Relaxed structures: I4/mcm Ta2B(001) on Pnma Sb2Se3(100)

3 cells of Ta2B(001) on 2 of Sb2Se3(100), with [1-10] along [010]; the film is strained by −2.1% and −4.9% in the plane and +3.0% along its normal. The learned potential PET-MAD placed the film on the substrate, for up to three pairs of terminations. DFT then relaxed up to 6 Å on each side of the interface, with the rest of the substrate held and the rest of the film rigid, and the same atoms of each slab alone.

The interface (30 B, 32 Sb, 48 Se and 60 Ta atoms), relaxed in r2SCAN+rVV10:
170
Lattice="-7.983 0 0 -3.9915 -11.6356 0 0 0 50.4" pbc="T T F"
Se -10.981 -9.415 6.897
Se -6.989 -9.415 6.897
Se -8.986 -6.355 7.715
Se -4.995 -6.355 7.715
Sb -8.989 -11.11 7.77
Sb -4.997 -11.11 7.77
Se -6.986 -1.552 8.894
Se -2.994 -1.552 8.894
Sb -6.991 -7.593 8.959
Sb -3 -7.593 8.959
Sb -8.986 -3.757 9.876
Sb -4.995 -3.757 9.876
Se -8.983 -10.143 10.148
Se -4.991 -10.143 10.148
Se -6.989 -5.22 10.979
Se -2.998 -5.22 10.979
Sb -6.99 -0.424 11.222
Sb -2.999 -0.424 11.222
Se -4.989 -2.251 12.047
Se -0.998 -2.251 12.047
Se -6.985 -8.068 13.002
Se -2.994 -8.068 13.002
Sb -8.981 -6.258 13.781
Sb -4.989 -6.258 13.781
Se -8.981 -11.002 13.993
Se -4.989 -11.002 13.993
Se -6.985 -4.331 14.883
Se -2.994 -4.331 14.883
Sb -10.977 -9.64 15.163
Sb -6.985 -9.64 15.163
Sb -4.989 -1.996 15.882
Sb -0.998 -1.996 15.882
Se -8.981 -7.304 16.163
Se -4.989 -7.304 16.163
Se -6.985 -0.633 17.052
Se -2.994 -0.633 17.052
Sb -6.985 -5.378 17.265
Sb -2.994 -5.378 17.265
Se -8.981 -3.567 18.044
Se -4.989 -3.567 18.044
Se -10.977 -9.385 18.998
Se -6.985 -9.385 18.998
Sb -8.981 -11.196 19.777
Sb -4.989 -11.196 19.777
Se -8.981 -6.451 19.99
Se -4.989 -6.451 19.99
Se -6.985 -1.487 20.879
Se -2.994 -1.487 20.879
Sb -6.985 -7.814 21.16
Sb -2.994 -7.814 21.16
Sb -8.981 -3.822 21.879
Sb -4.989 -3.822 21.879
Se -8.981 -10.149 22.159
Se -4.989 -10.149 22.159
Se -6.985 -5.184 23.049
Se -2.994 -5.184 23.049
Sb -6.985 -0.44 23.261
Sb -2.994 -0.44 23.261
Se -4.989 -2.251 24.04
Se -0.998 -2.251 24.04
Se -7.111 -8.279 24.994
Se -2.894 -7.848 25.074
Se -4.854 -11.024 26.002
Sb -8.873 -6.306 26.006
Sb -4.582 -5.885 25.994
Se -9.14 -11.11 26.096
Se -7.038 -2.895 26.964
Se -2.85 -4.578 27.233
Sb -7.05 -9.454 27.261
Sb -11.006 -9.387 27.299
Se -5.087 -7.589 28.014
Sb -0.557 -1.092 28.011
Sb -5.599 -1.107 28.113
Se -8.911 -7.59 28.259
Sb -7.224 -5.448 30.38
Sb -4.648 -6.464 30.724
Se -6.924 -11.212 30.821
Se -10.784 -9.497 30.852
Se -4.928 -2.586 31.04
Se -0.98 -2.604 31.027
Ta -9.471 -8.439 32.835
Ta -4.303 -8.429 32.795
Ta -6.886 -7.049 32.784
Ta -5.551 -4.473 32.849
Ta -2.945 -3.2 32.818
Ta -6.941 -1.998 32.806
Ta -4.323 -0.662 32.813
Ta -1.526 -0.667 32.814
Ta -10.898 -11.003 32.911
Ta -6.912 -9.713 32.867
Ta -2.941 -5.844 32.942
Ta -8.324 -4.526 32.853
B -8.894 -10.353 34.025
B -4.923 -10.358 34
B -8.887 -6.479 34.005
B -4.938 -6.47 34.074
B -4.926 -2.586 34.114
B -0.937 -2.595 34.106
Ta -6.909 -10.989 35.339
Ta -10.908 -9.723 35.343
Ta -8.249 -8.407 35.346
Ta -5.56 -8.417 35.33
Ta -2.912 -7.118 35.346
Ta -6.93 -5.842 35.349
Ta -6.915 -3.24 35.346
Ta -2.926 -1.962 35.343
Ta -0.279 -0.65 35.349
Ta -1.582 -4.551 35.359
Ta -4.264 -4.54 35.353
Ta -5.578 -0.658 35.351
B -8.908 -10.352 36.575
B -4.919 -10.352 36.602
B -8.91 -6.479 36.607
B -4.918 -6.479 36.568
B -4.92 -2.598 36.581
B -0.928 -2.6 36.567
Ta -10.904 -10.997 37.832
Ta -6.919 -9.713 37.828
Ta -9.582 -8.421 37.839
Ta -4.253 -8.413 37.836
Ta -6.91 -7.119 37.834
Ta -2.928 -5.833 37.83
Ta -8.243 -4.533 37.839
Ta -5.589 -4.541 37.833
Ta -2.923 -3.243 37.832
Ta -6.918 -1.953 37.828
Ta -4.249 -0.656 37.835
Ta -1.596 -0.665 37.837
B -8.911 -10.356 39.041
B -4.92 -10.356 39.041
B -8.911 -6.478 39.041
B -4.92 -6.477 39.041
B -4.919 -2.599 39.041
B -0.928 -2.599 39.041
Ta -6.914 -10.977 40.338
Ta -10.908 -9.734 40.338
Ta -8.266 -8.417 40.334
Ta -5.565 -8.417 40.332
Ta -2.923 -7.098 40.338
Ta -6.916 -5.855 40.338
Ta -4.275 -4.539 40.334
Ta -1.573 -4.538 40.332
Ta -6.914 -3.22 40.338
Ta -2.925 -1.977 40.338
Ta -5.565 -0.66 40.332
Ta -0.283 -0.66 40.334
B -8.909 -10.356 41.633
B -4.918 -10.357 41.634
B -8.91 -6.478 41.634
B -4.918 -6.477 41.633
B -4.918 -2.6 41.634
B -0.926 -2.599 41.633
Ta -10.906 -10.98 42.844
Ta -6.915 -9.732 42.845
Ta -9.561 -8.416 42.831
Ta -4.266 -8.418 42.827
Ta -6.915 -7.102 42.844
Ta -2.923 -5.853 42.845
Ta -8.258 -4.539 42.827
Ta -5.569 -4.537 42.831
Ta -2.923 -3.223 42.844
Ta -6.915 -1.974 42.845
Ta -4.266 -0.661 42.827
Ta -1.578 -0.659 42.831
B -8.911 -10.359 43.538
B -4.918 -10.356 43.542
B -8.909 -6.477 43.542
B -4.919 -6.481 43.538
B -4.918 -2.599 43.542
B -0.928 -2.602 43.538

The strained slab of I4/mcm Ta2B(001) alone (30 B and 60 Ta atoms), relaxed in r2SCAN+rVV10:
90
Lattice="-7.983 0 0 -3.9915 -11.6356 0 0 0 24" pbc="T T F"
Ta -10.954 -11.068 6.64
Ta -7.004 -9.807 6.64
Ta -6.962 -7.189 6.64
Ta -3.012 -5.928 6.64
Ta -2.971 -3.311 6.64
Ta -7.004 -2.05 6.64
Ta -9.633 -8.515 6.659
Ta -4.334 -8.481 6.659
Ta -8.325 -4.603 6.659
Ta -5.641 -4.637 6.659
Ta -1.65 -0.758 6.659
Ta -4.333 -0.724 6.659
B -4.987 -10.438 7.786
B -8.979 -6.559 7.786
B -4.987 -2.68 7.786
B -8.979 -10.438 7.855
B -4.987 -6.559 7.855
B -0.996 -2.68 7.854
Ta -6.972 -11.06 9.125
Ta -10.986 -9.815 9.125
Ta -8.331 -8.485 9.128
Ta -5.635 -8.511 9.128
Ta -2.98 -7.181 9.125
Ta -6.994 -5.937 9.125
Ta -4.339 -4.607 9.128
Ta -1.644 -4.633 9.128
Ta -6.972 -3.303 9.125
Ta -3.003 -2.058 9.125
Ta -5.635 -0.754 9.128
Ta -0.348 -0.728 9.128
B -8.979 -10.438 10.323
B -4.987 -6.559 10.323
B -0.996 -2.68 10.323
B -4.987 -10.438 10.379
B -8.979 -6.559 10.379
B -4.987 -2.68 10.379
Ta -10.97 -11.08 11.619
Ta -6.987 -9.795 11.619
Ta -9.646 -8.505 11.613
Ta -4.32 -8.492 11.613
Ta -6.979 -7.202 11.619
Ta -2.996 -5.916 11.619
Ta -8.311 -4.613 11.613
Ta -5.654 -4.626 11.613
Ta -2.987 -3.323 11.619
Ta -6.987 -2.038 11.619
Ta -4.32 -0.735 11.613
Ta -1.663 -0.748 11.613
B -8.979 -10.437 12.828
B -4.987 -10.438 12.827
B -8.979 -6.559 12.827
B -4.987 -6.559 12.828
B -4.987 -2.681 12.827
B -0.996 -2.68 12.828
Ta -6.982 -11.059 14.124
Ta -10.975 -9.816 14.125
Ta -8.334 -8.499 14.12
Ta -5.632 -8.499 14.118
Ta -2.991 -7.18 14.124
Ta -6.984 -5.937 14.125
Ta -4.343 -4.62 14.12
Ta -1.641 -4.62 14.118
Ta -6.982 -3.302 14.124
Ta -2.992 -2.059 14.125
Ta -5.632 -0.742 14.118
Ta -0.351 -0.742 14.12
B -8.977 -10.437 15.419
B -4.986 -10.439 15.42
B -8.978 -6.56 15.42
B -4.986 -6.559 15.419
B -4.986 -2.682 15.42
B -0.994 -2.68 15.419
Ta -10.974 -11.062 16.63
Ta -6.982 -9.813 16.631
Ta -9.629 -8.498 16.618
Ta -4.334 -8.499 16.613
Ta -6.982 -7.184 16.63
Ta -2.991 -5.935 16.631
Ta -8.326 -4.621 16.613
Ta -5.637 -4.619 16.618
Ta -2.991 -3.305 16.63
Ta -6.982 -2.056 16.631
Ta -4.334 -0.742 16.613
Ta -1.646 -0.741 16.618
B -8.978 -10.441 17.325
B -4.986 -10.438 17.329
B -8.977 -6.559 17.329
B -4.987 -6.562 17.325
B -4.986 -2.68 17.329
B -0.996 -2.684 17.325

The interface (30 B, 32 Sb, 48 Se and 60 Ta atoms), relaxed in r2SCAN+rVV10:
170
Lattice="-7.983 0 0 -3.9915 -11.6356 0 0 0 50.4" pbc="T T F"
Se -10.981 -9.415 6.901
Se -6.989 -9.415 6.901
Se -8.986 -6.355 7.718
Se -4.995 -6.355 7.718
Sb -8.989 -11.11 7.773
Sb -4.997 -11.11 7.773
Se -6.986 -1.552 8.897
Se -2.994 -1.552 8.897
Sb -6.991 -7.593 8.963
Sb -3 -7.593 8.963
Sb -8.986 -3.757 9.879
Sb -4.995 -3.757 9.879
Se -8.983 -10.143 10.151
Se -4.991 -10.143 10.151
Se -6.989 -5.22 10.982
Se -2.998 -5.22 10.982
Sb -6.99 -0.424 11.225
Sb -2.999 -0.424 11.225
Se -4.989 -2.251 12.05
Se -0.998 -2.251 12.05
Se -6.985 -8.068 13.005
Se -2.994 -8.068 13.005
Sb -8.981 -6.258 13.784
Sb -4.989 -6.258 13.784
Se -8.981 -11.002 13.996
Se -4.989 -11.002 13.996
Se -6.985 -4.331 14.886
Se -2.994 -4.331 14.886
Sb -10.977 -9.64 15.166
Sb -6.985 -9.64 15.166
Sb -4.989 -1.996 15.885
Sb -0.998 -1.996 15.885
Se -8.981 -7.304 16.166
Se -4.989 -7.304 16.166
Se -6.985 -0.633 17.055
Se -2.994 -0.633 17.055
Sb -6.985 -5.378 17.268
Sb -2.994 -5.378 17.268
Se -8.981 -3.567 18.047
Se -4.989 -3.567 18.047
Se -10.977 -9.385 19.001
Se -6.985 -9.385 19.001
Sb -8.981 -11.196 19.781
Sb -4.989 -11.196 19.781
Se -8.981 -6.451 19.993
Se -4.989 -6.451 19.993
Se -6.985 -1.487 20.882
Se -2.994 -1.487 20.882
Sb -6.985 -7.814 21.163
Sb -2.994 -7.814 21.163
Sb -8.981 -3.822 21.882
Sb -4.989 -3.822 21.882
Se -8.981 -10.149 22.162
Se -4.989 -10.149 22.162
Se -6.985 -5.184 23.052
Se -2.994 -5.184 23.052
Sb -6.985 -0.44 23.264
Sb -2.994 -0.44 23.264
Se -4.989 -2.251 24.043
Se -0.998 -2.251 24.043
Se -6.915 -8.199 24.99
Se -10.515 -7.705 25.136
Se -4.552 -10.766 25.802
Sb -4.378 -5.863 26.001
Sb -8.574 -6.153 26.168
Se -8.896 -11.124 26.374
Se -6.992 -2.772 27.101
Se -2.609 -4.467 27.159
Sb -10.657 -9.28 27.322
Sb -6.555 -9.226 27.28
Sb -0.575 -0.852 27.76
Se -4.871 -7.297 28.151
Se -8.581 -7.63 28.346
Sb -5.7 -0.95 28.397
Sb -7.64 -5.045 30.543
Sb -2.611 -6.226 30.56
Se -6.912 -10.262 30.846
Se -3.422 -9.363 30.788
Se -1.298 -1.749 30.915
Se -4.559 -3.315 31.078
B -8.482 -3.377 32.049
B -8.457 -11.129 32.078
B -4.571 -7.192 32.133
Ta -10.514 -10.552 32.836
Ta -5.159 -9.254 32.758
Ta -7.892 -9.068 32.934
Ta -10.469 -7.895 32.929
Ta -6.559 -6.62 32.893
Ta -9.167 -5.427 32.913
Ta -3.908 -5.249 32.872
Ta -6.429 -3.96 32.886
Ta -2.623 -2.82 32.888
Ta -5.131 -1.47 32.922
Ta -2.427 -0.164 32.878
Ta -7.788 -1.365 32.984
B -8.426 -11.09 33.94
B -8.505 -3.381 33.911
B -4.508 -7.279 33.979
B -4.495 -11.106 34.17
B -8.52 -7.245 34.296
B -4.505 -3.377 34.342
Ta -6.528 -10.498 35.384
Ta -9.152 -9.248 35.406
Ta -3.862 -9.154 35.385
Ta -6.458 -7.88 35.388
Ta -2.568 -6.616 35.414
Ta -5.162 -5.372 35.4
Ta -7.843 -5.254 35.395
Ta -2.451 -3.992 35.395
Ta -6.548 -2.733 35.395
Ta -1.159 -1.478 35.394
Ta -3.843 -1.361 35.401
Ta -6.444 -0.109 35.402
B -4.5 -11.134 36.54
B -8.498 -7.249 36.484
B -4.499 -3.371 36.474
B -8.486 -11.128 36.746
B -4.504 -7.262 36.744
B -8.492 -3.37 36.737
Ta -10.489 -10.489 37.892
Ta -7.829 -9.19 37.892
Ta -5.165 -9.19 37.891
Ta -10.488 -7.891 37.891
Ta -6.497 -6.61 37.892
Ta -9.156 -5.312 37.891
Ta -3.838 -5.311 37.892
Ta -6.496 -4.013 37.891
Ta -2.506 -2.732 37.892
Ta -7.829 -1.433 37.892
Ta -5.165 -1.433 37.891
Ta -2.505 -0.134 37.891
B -8.492 -11.13 39.033
B -4.501 -7.252 39.033
B -8.492 -3.373 39.033
B -4.501 -11.13 39.196
B -8.492 -7.251 39.196
B -4.501 -3.373 39.196
Ta -6.528 -10.507 40.397
Ta -9.137 -9.225 40.391
Ta -3.855 -9.157 40.392
Ta -6.464 -7.873 40.398
Ta -2.537 -6.628 40.397
Ta -7.847 -5.278 40.392
Ta -5.146 -5.346 40.391
Ta -2.473 -3.995 40.398
Ta -6.528 -2.749 40.397
Ta -1.155 -1.468 40.391
Ta -3.855 -1.4 40.392
Ta -6.464 -0.117 40.398
B -4.499 -11.131 41.529
B -8.49 -7.252 41.529
B -4.499 -3.373 41.529
B -8.493 -11.13 41.757
B -4.502 -7.251 41.757
B -8.493 -3.373 41.757
Ta -10.528 -10.502 42.873
Ta -5.142 -9.253 42.88
Ta -7.849 -9.13 42.883
Ta -10.448 -7.876 42.872
Ta -6.537 -6.624 42.873
Ta -9.134 -5.374 42.88
Ta -3.857 -5.251 42.883
Ta -6.457 -3.998 42.872
Ta -2.545 -2.745 42.873
Ta -5.142 -1.496 42.88
Ta -7.849 -1.373 42.883
Ta -2.465 -0.119 42.872
B -8.492 -11.132 43.53
B -4.5 -7.253 43.53
B -8.492 -3.375 43.53

The strained slab of I4/mcm Ta2B(001) alone (30 B and 60 Ta atoms), relaxed in r2SCAN+rVV10:
90
Lattice="-7.983 0 0 -3.9915 -11.6356 0 0 0 25.6" pbc="T T F"
B -8.486 -11.135 7.101
B -4.494 -7.257 7.101
B -8.486 -3.378 7.101
Ta -10.531 -10.515 7.818
Ta -5.127 -9.274 7.807
Ta -7.853 -9.118 7.807
Ta -10.431 -7.877 7.818
Ta -6.54 -6.637 7.818
Ta -9.119 -5.395 7.807
Ta -3.861 -5.239 7.807
Ta -6.44 -3.998 7.818
Ta -2.549 -2.758 7.818
Ta -5.127 -1.517 7.807
Ta -7.853 -1.361 7.807
Ta -2.448 -0.12 7.818
B -8.486 -11.135 8.894
B -4.494 -7.257 8.894
B -8.486 -3.378 8.894
B -4.494 -11.135 9.22
B -8.486 -7.257 9.22
B -4.494 -3.378 9.22
Ta -6.546 -10.502 10.31
Ta -9.143 -9.256 10.313
Ta -3.837 -9.136 10.313
Ta -6.434 -7.89 10.311
Ta -2.555 -6.623 10.31
Ta -5.152 -5.377 10.313
Ta -7.828 -5.258 10.313
Ta -2.442 -4.011 10.311
Ta -6.546 -2.745 10.31
Ta -1.16 -1.499 10.313
Ta -3.837 -1.379 10.313
Ta -6.434 -0.133 10.311
B -4.494 -11.135 11.376
B -8.486 -7.257 11.376
B -4.494 -3.378 11.376
B -8.486 -11.135 11.665
B -4.494 -7.257 11.665
B -8.486 -3.378 11.664
Ta -10.482 -10.495 12.8
Ta -7.822 -9.196 12.8
Ta -5.158 -9.196 12.799
Ta -10.481 -7.897 12.799
Ta -6.491 -6.616 12.8
Ta -9.149 -5.318 12.799
Ta -3.831 -5.317 12.8
Ta -6.489 -4.019 12.799
Ta -2.499 -2.737 12.8
Ta -7.822 -1.439 12.8
Ta -5.158 -1.439 12.799
Ta -2.498 -0.14 12.799
B -8.486 -11.136 13.941
B -4.494 -7.258 13.941
B -8.486 -3.379 13.941
B -4.494 -11.136 14.104
B -8.486 -7.257 14.104
B -4.494 -3.379 14.104
Ta -6.521 -10.512 15.305
Ta -9.131 -9.23 15.299
Ta -3.849 -9.163 15.3
Ta -6.457 -7.879 15.306
Ta -2.53 -6.634 15.305
Ta -5.139 -5.352 15.299
Ta -7.84 -5.284 15.3
Ta -2.466 -4.001 15.306
Ta -6.521 -2.755 15.305
Ta -1.148 -1.474 15.299
Ta -3.849 -1.405 15.3
Ta -6.457 -0.122 15.306
B -4.492 -11.136 16.437
B -8.483 -7.258 16.437
B -4.492 -3.379 16.437
B -8.486 -11.136 16.665
B -4.495 -7.257 16.665
B -8.486 -3.379 16.665
Ta -10.522 -10.508 17.781
Ta -5.136 -9.259 17.788
Ta -7.842 -9.136 17.791
Ta -10.441 -7.882 17.78
Ta -6.53 -6.63 17.781
Ta -9.127 -5.38 17.788
Ta -3.85 -5.257 17.791
Ta -6.45 -4.003 17.78
Ta -2.539 -2.751 17.781
Ta -5.136 -1.502 17.788
Ta -7.842 -1.379 17.791
Ta -2.458 -0.125 17.78
B -8.485 -11.138 18.438
B -4.493 -7.259 18.438
B -8.485 -3.381 18.438

The interface (30 B, 32 Sb, 48 Se and 60 Ta atoms), relaxed in r2SCAN+rVV10:
170
Lattice="-7.983 0 0 -3.9915 -11.6356 0 0 0 50.4" pbc="T T F"
Se -10.981 -9.415 7.325
Se -6.989 -9.415 7.325
Se -8.986 -6.355 8.142
Se -4.995 -6.355 8.142
Sb -8.989 -11.11 8.197
Sb -4.997 -11.11 8.197
Se -6.986 -1.552 9.321
Se -2.994 -1.552 9.321
Sb -6.991 -7.593 9.386
Sb -3 -7.593 9.386
Sb -8.986 -3.757 10.303
Sb -4.995 -3.757 10.303
Se -8.983 -10.143 10.575
Se -4.991 -10.143 10.575
Se -6.989 -5.22 11.406
Se -2.998 -5.22 11.406
Sb -6.99 -0.424 11.649
Sb -2.999 -0.424 11.649
Se -4.989 -2.251 12.474
Se -0.998 -2.251 12.474
Se -6.985 -8.068 13.429
Se -2.994 -8.068 13.429
Sb -8.981 -6.258 14.208
Sb -4.989 -6.258 14.208
Se -8.981 -11.002 14.42
Se -4.989 -11.002 14.42
Se -6.985 -4.331 15.31
Se -2.994 -4.331 15.31
Sb -10.977 -9.64 15.59
Sb -6.985 -9.64 15.59
Sb -4.989 -1.996 16.309
Sb -0.998 -1.996 16.309
Se -8.981 -7.304 16.59
Se -4.989 -7.304 16.59
Se -6.985 -0.633 17.48
Se -2.994 -0.633 17.48
Sb -6.985 -5.378 17.692
Sb -2.994 -5.378 17.692
Se -8.981 -3.567 18.471
Se -4.989 -3.567 18.471
Se -10.977 -9.385 19.425
Se -6.985 -9.385 19.425
Sb -8.981 -11.196 20.205
Sb -4.989 -11.196 20.205
Se -8.981 -6.451 20.417
Se -4.989 -6.451 20.417
Se -6.985 -1.487 21.306
Se -2.994 -1.487 21.306
Sb -6.985 -7.814 21.587
Sb -2.994 -7.814 21.587
Sb -8.981 -3.822 22.306
Sb -4.989 -3.822 22.306
Se -8.981 -10.149 22.587
Se -4.989 -10.149 22.587
Se -6.985 -5.184 23.476
Se -2.994 -5.184 23.476
Sb -6.985 -0.44 23.688
Sb -2.994 -0.44 23.688
Se -4.989 -2.251 24.467
Se -0.998 -2.251 24.467
Se -7.3 -7.972 25.326
Se -3.351 -8.287 25.427
Sb -5.394 -6.311 26.128
Se -5.332 -11.21 26.492
Sb -9.207 -5.476 26.62
Se -9.084 -11.249 27.137
Sb -7.188 -9.357 27.527
Se -7.087 -4.427 27.504
Se -2.935 -3.586 27.547
Sb -3.335 -9.189 27.779
Sb -1.603 -1.457 28.283
Se -9.235 -7.55 28.493
Se -5.199 -7.299 28.554
Sb -4.25 -0.719 29.349
Sb -7.757 -5.648 30.665
Sb -2.962 -6.468 30.837
Se -7.168 -10.017 30.897
Se -4.688 -3.618 30.931
Se -11.581 -11.399 30.959
Se -1.194 -3.058 31.033
B -6.135 -4.516 31.967
B -10.131 -8.26 32.256
B -2.079 -4.529 32.35
B -6.165 -0.619 32.258
B -6.119 -8.285 32.35
B -2.218 -0.641 32.399
Ta -8.158 -11.603 33.021
Ta -5.469 -10.303 32.974
Ta -8.154 -8.927 33.032
Ta -10.752 -10.225 33.056
Ta -4.14 -7.721 33.119
Ta -4.169 -5.086 33.148
Ta -5.565 -2.559 33.133
Ta -2.872 -2.552 33.059
Ta -8.185 -1.267 33.052
Ta -9.372 -6.411 33.218
Ta -6.71 -6.371 33.164
Ta -8.039 -3.864 33.227
B -6.204 -0.557 34.193
B -6.152 -8.403 34.251
B -10.129 -8.326 34.319
B -2.13 -4.455 34.297
B -2.186 -0.591 34.276
B -6.125 -4.461 34.647
Ta -4.171 -11.594 35.594
Ta -9.489 -10.301 35.585
Ta -6.792 -10.284 35.591
Ta -4.143 -8.982 35.6
Ta -8.12 -7.744 35.624
Ta -5.486 -6.469 35.646
Ta -2.817 -6.4 35.641
Ta -4.102 -3.814 35.631
Ta -6.807 -2.467 35.626
Ta -1.509 -2.523 35.621
Ta -4.189 -1.189 35.585
Ta -8.173 -5.116 35.67
B -6.135 -4.462 36.712
B -10.131 -8.356 36.853
B -6.139 -8.37 36.928
B -2.156 -4.463 36.906
B -6.149 -0.57 36.914
B -2.165 -0.587 36.874
Ta -8.142 -11.584 38.125
Ta -10.801 -10.285 38.123
Ta -5.482 -10.285 38.124
Ta -8.141 -8.986 38.124
Ta -4.151 -7.705 38.125
Ta -9.474 -6.406 38.124
Ta -6.81 -6.407 38.123
Ta -4.149 -5.108 38.124
Ta -8.142 -3.826 38.125
Ta -5.482 -2.528 38.124
Ta -2.818 -2.528 38.123
Ta -8.141 -1.229 38.124
B -6.146 -8.347 39.349
B -2.154 -4.468 39.349
B -6.146 -0.59 39.349
B -10.137 -8.347 39.355
B -6.146 -4.468 39.355
B -2.154 -0.59 39.355
Ta -4.149 -11.609 40.622
Ta -9.496 -10.287 40.62
Ta -6.788 -10.284 40.619
Ta -4.15 -8.963 40.623
Ta -8.14 -7.731 40.622
Ta -5.504 -6.409 40.62
Ta -2.796 -6.406 40.619
Ta -8.141 -5.084 40.623
Ta -4.149 -3.852 40.622
Ta -6.788 -2.527 40.619
Ta -1.513 -2.53 40.62
Ta -4.15 -1.206 40.623
B -10.136 -8.347 41.879
B -6.143 -8.347 41.886
B -6.144 -4.469 41.879
B -2.152 -4.468 41.886
B -6.143 -0.59 41.886
B -2.153 -0.59 41.879
Ta -8.139 -11.596 43.068
Ta -10.785 -10.283 43.07
Ta -5.497 -10.287 43.07
Ta -8.141 -8.971 43.068
Ta -4.148 -7.717 43.068
Ta -9.489 -6.409 43.07
Ta -6.794 -6.405 43.07
Ta -4.149 -5.092 43.068
Ta -8.139 -3.839 43.068
Ta -5.497 -2.53 43.07
Ta -2.802 -2.526 43.07
Ta -8.141 -1.214 43.068

The strained slab of I4/mcm Ta2B(001) alone (30 B and 60 Ta atoms), relaxed in r2SCAN+rVV10:
90
Lattice="-7.983 0 0 -3.9915 -11.6356 0 0 0 24" pbc="T T F"
B -10.165 -8.473 6.66
B -6.173 -8.474 6.657
B -6.173 -4.595 6.66
B -2.182 -4.595 6.657
B -6.173 -0.717 6.657
B -2.182 -0.716 6.66
Ta -10.833 -10.414 7.392
Ta -5.505 -10.411 7.392
Ta -8.168 -9.114 7.373
Ta -4.178 -7.833 7.373
Ta -9.496 -6.533 7.392
Ta -6.842 -6.536 7.392
Ta -4.177 -5.235 7.373
Ta -8.169 -3.955 7.373
Ta -5.505 -2.654 7.392
Ta -2.85 -2.657 7.392
Ta -8.168 -1.357 7.373
Ta -4.178 -0.076 7.373
B -10.165 -8.473 8.574
B -6.173 -8.473 8.568
B -6.173 -4.595 8.574
B -2.182 -4.595 8.568
B -6.173 -0.716 8.568
B -2.182 -0.717 8.574
Ta -9.507 -10.414 9.887
Ta -6.831 -10.411 9.888
Ta -4.18 -9.107 9.883
Ta -8.166 -7.84 9.883
Ta -5.515 -6.536 9.887
Ta -2.84 -6.533 9.887
Ta -8.172 -5.229 9.883
Ta -4.175 -3.961 9.883
Ta -6.831 -2.654 9.887
Ta -1.524 -2.657 9.887
Ta -4.18 -1.35 9.883
Ta -0.183 -0.083 9.883
B -10.165 -8.473 11.144
B -6.173 -4.595 11.144
B -2.182 -0.716 11.144
B -6.173 -8.474 11.152
B -2.182 -4.595 11.152
B -6.173 -0.717 11.152
Ta -10.828 -10.413 12.383
Ta -5.51 -10.413 12.384
Ta -8.168 -9.114 12.383
Ta -4.178 -7.833 12.384
Ta -9.501 -6.534 12.384
Ta -6.837 -6.534 12.383
Ta -4.177 -5.236 12.383
Ta -8.17 -3.954 12.384
Ta -5.51 -2.656 12.384
Ta -2.845 -2.656 12.383
Ta -8.168 -1.357 12.383
Ta -4.178 -0.076 12.384
B -10.165 -8.475 13.614
B -6.173 -8.474 13.608
B -6.173 -4.596 13.614
B -2.182 -4.596 13.608
B -6.173 -0.717 13.608
B -2.182 -0.718 13.614
Ta -9.523 -10.415 14.88
Ta -6.815 -10.412 14.879
Ta -4.177 -9.09 14.883
Ta -8.168 -7.858 14.882
Ta -5.531 -6.537 14.88
Ta -2.824 -6.534 14.879
Ta -8.169 -5.212 14.883
Ta -4.176 -3.98 14.882
Ta -6.815 -2.655 14.879
Ta -1.54 -2.658 14.88
Ta -4.177 -1.333 14.883
Ta -0.185 -0.101 14.882
B -10.163 -8.475 16.138
B -6.171 -8.475 16.145
B -6.172 -4.596 16.138
B -2.179 -4.596 16.145
B -6.171 -0.718 16.145
B -2.18 -0.718 16.138
Ta -10.813 -10.411 17.329
Ta -5.525 -10.415 17.329
Ta -8.168 -9.099 17.328
Ta -4.175 -7.845 17.328
Ta -9.516 -6.537 17.329
Ta -6.821 -6.532 17.329
Ta -4.177 -5.22 17.328
Ta -8.167 -3.967 17.328
Ta -5.525 -2.658 17.329
Ta -2.83 -2.654 17.329
Ta -8.168 -1.342 17.328
Ta -4.175 -0.088 17.328
